Relaxed surfaces of CdAgInSe3 (I-42d)

Miller indices refer to the conventional cell with roughly a = 6.1 Å, c = 35.9 Å. A slab's termination, or an adsorbate's site, needn't be the most stable one. Unless it was free, the lattice is the bulk crystal's, which may come from another functional.

A (001) slab (4 Ag, 4 Cd, 4 In and 12 Se atoms), relaxed in r2SCAN+rVV10 with the first 14 atoms held:
24
Lattice="6.1146 0 0 0 6.1146 0 0 0 32.2748" pbc="T T F"
Se 1.53 1.529 11.669
Se 4.585 4.586 11.669
In 3.057 3.057 13.117
Ag 0 0 13.185
Se 4.561 1.565 14.619
Se 1.554 4.55 14.619
Cd 3.057 0 16.137
Cd 0 3.057 16.137
Se 1.492 1.503 17.656
Se 4.622 4.611 17.656
Ag 3.057 3.057 19.09
In 0 0 19.157
Se 4.586 1.528 20.606
Se 1.529 4.587 20.606
Cd 0 0 8.533
Se 4.304 1.648 8.628
Se 1.811 4.467 8.628
Ag 0 3.057 10.029
In 3.057 0 10.231
In 3.057 0 22.046
Ag 0 3.057 22.257
Cd 0 0 23.635
Se 1.826 1.66 23.638
Se 4.288 4.455 23.638
